Relaxed crystal structures

AcAg (Pm-3m), relaxed in r2SCAN:
{"group": "Pm-3m", "cell": {"a": 3.954}, "sites": [["Ac", "1a", 0, 0, 0], ["Ag", "1b", 0.5, 0.5, 0.5]]}

LaAg (Pm-3m), relaxed in LDA:
{"group": "Pm-3m", "cell": {"a": 3.706}, "sites": [["La", "1a", 0, 0, 0], ["Ag", "1b", 0.5, 0.5, 0.5]]}
